Relaxed structures: Cs2FeH4

In Cs2FeH4, a fraction x of the Cs atoms was replaced by Rb. Every composition used one cell of 7 atoms with 2 of these sites, and the atoms and the lattice relaxed.

Cs2FeH4 (I4/mmm), spin-polarized, relaxed in r2SCAN (VASP):
{"group": "I4/mmm", "cell": {"a": 6.489, "c": 8.142}, "sites": [["Cs", "4d", 0, 0.5, 0.25], ["Fe", "2a", 0, 0, 0], ["H", "8h", 0.1773, 0.1773, 0]]}

Cs2FeH4 (I4/mmm), spin-polarized, relaxed in LDA (SIESTA):
{"group": "I4/mmm", "cell": {"a": 6.073, "c": 8.11}, "sites": [["Cs", "4d", 0, 0.5, 0.25], ["Fe", "2a", 0, 0, 0], ["H", "8h", 0.1865, 0.1865, 0]]}

CsRbFeH4 (I-4m2), spin-polarized, relaxed in PBEsol (ABINIT):
{"group": "I-4m2", "cell": {"a": 6.232, "c": 7.873}, "sites": [["Cs", "2d", 0, 0.5, 0.75], ["Fe", "2a", 0, 0, 0], ["H", "8g", 0.1831, 0.1831, 0], ["Rb", "2c", 0, 0.5, 0.25]]}

CsRbFeH4 (I-4m2), spin-polarized, relaxed in LDA (SIESTA):
{"group": "I-4m2", "cell": {"a": 5.98, "c": 7.917}, "sites": [["Cs", "2d", 0, 0.5, 0.75], ["Fe", "2a", 0, 0, 0], ["H", "8g", 0.1894, 0.1894, 0], ["Rb", "2c", 0, 0.5, 0.25]]}

Rb2FeH4 (I4/mmm), spin-polarized, relaxed in PBEsol (ABINIT):
{"group": "I4/mmm", "cell": {"a": 6.108, "c": 7.619}, "sites": [["Fe", "2a", 0, 0, 0], ["H", "8h", 0.1867, 0.1867, 0], ["Rb", "4d", 0, 0.5, 0.25]]}

Rb2FeH4 (I4/mmm), spin-polarized, relaxed in LDA (SIESTA):
{"group": "I4/mmm", "cell": {"a": 5.889, "c": 7.629}, "sites": [["Fe", "2a", 0, 0, 0], ["H", "8h", 0.1923, 0.1923, 0], ["Rb", "4d", 0, 0.5, 0.25]]}
